Relaxed structures: ScAs on InAs(001)

The contact is strained to fit the semiconductor's face, in one or more orientations, and the learned potential PET-MAD chose the terminations. DFT then relaxed each cell, with the semiconductor's middle held.

A periodic cell with two interfaces (As58In35Sc25), relaxed in r2SCAN:
118
Lattice="8.6379 0 0 0 8.6379 0 1.6801 2.4194 40.3076" pbc="T T T"
In 2.16 2.159 0.763
In 6.478 2.159 0.763
In 2.16 6.478 0.763
In 6.478 6.478 0.763
As 2.16 4.319 2.291
As 6.478 4.319 2.291
As 2.16 8.638 2.291
As 6.478 8.638 2.291
In 4.319 4.319 3.817
In 8.638 4.319 3.817
In 4.319 8.638 3.817
In 8.638 8.638 3.817
As 4.319 2.159 5.344
As 8.638 2.159 5.344
As 4.319 6.478 5.344
As 8.638 6.478 5.344
In 2.167 2.145 6.867
In 6.464 2.193 6.885
In 2.173 6.453 6.885
In 6.471 6.5 6.866
As 2.208 4.282 8.413
As 6.429 4.365 8.413
As 2.2 8.628 8.377
As 6.436 8.655 8.376
In 8.636 8.643 9.824
In 8.638 4.327 9.855
In 4.318 8.644 9.984
In 4.319 4.327 10.051
As 8.666 2.176 11.362
As 8.606 6.476 11.367
As 4.553 2.15 11.585
As 4.081 6.503 11.587
In 2.238 1.849 12.794
In 6.394 6.816 12.796
In 6.754 1.109 12.918
In 1.88 7.553 12.916
As 2.563 3.437 15.147
As 6.084 5.228 15.152
As 7.779 1.781 15.36
As 0.864 6.879 15.36
As 4.322 8.652 15.38
Sc 5.144 2.611 15.525
Sc 8.642 4.331 15.528
Sc 3.498 6.052 15.52
Sc 6.89 7.858 15.602
Sc 1.752 9.443 15.597
As 5.176 2.626 18.144
As 8.641 4.331 18.146
As 3.468 6.038 18.137
Sc 7.761 1.743 18.205
Sc 2.586 3.447 18.169
Sc 6.057 5.216 18.174
Sc 0.882 6.923 18.203
As 6.925 7.787 18.205
Sc 4.32 8.65 18.181
As 1.719 9.515 18.198
As 7.77 1.743 20.909
Sc 5.188 2.606 20.885
As 2.594 3.469 20.88
Sc 8.638 4.33 20.904
As 6.053 5.195 20.889
Sc 3.459 6.058 20.877
As 9.508 6.915 20.903
Sc 6.912 7.787 20.907
As 4.323 8.652 20.895
Sc 1.728 9.512 20.895
Sc 7.79 1.725 23.621
As 5.188 2.598 23.63
Sc 2.599 3.479 23.583
As 8.648 4.317 23.642
Sc 6.051 5.189 23.625
As 3.456 6.062 23.599
Sc 9.5 6.918 23.618
As 6.905 7.785 23.629
Sc 4.31 8.658 23.589
As 1.738 9.523 23.598
Sc 5.211 2.645 26.248
Sc 3.483 6.071 26.206
Sc 6.928 7.735 26.235
Sc 1.733 9.476 26.197
Sc 8.578 4.352 26.311
As 7.765 1.718 26.525
As 2.61 3.473 26.507
As 6.023 5.205 26.468
As 9.518 6.897 26.459
As 4.361 8.665 26.5
In 8.832 9.022 28.804
In 3.14 8.896 28.922
In 2.802 4.391 29.084
As 8.735 4.529 29.165
As 3.757 6.649 30.212
As 8.188 6.701 30.291
As 3.838 2.355 30.405
As 8.227 2.497 30.488
In 5.951 6.7 31.774
In 5.996 2.459 31.929
In 1.687 6.72 31.892
In 1.735 2.384 32.026
As 5.99 4.62 33.431
As 5.999 8.865 33.373
As 1.686 4.589 33.463
As 1.682 8.841 33.472
In 3.84 4.579 34.963
In 8.159 4.579 34.963
In 3.84 8.898 34.963
In 8.159 8.898 34.963
As 3.84 2.419 36.49
As 8.159 2.419 36.49
As 3.84 6.738 36.49
As 8.159 6.738 36.49
In 1.68 2.419 38.017
In 5.999 2.419 38.017
In 1.68 6.738 38.017
In 5.999 6.738 38.017
As 1.68 4.579 39.544
As 5.999 4.579 39.544
As 1.68 8.898 39.544
As 5.999 8.898 39.544
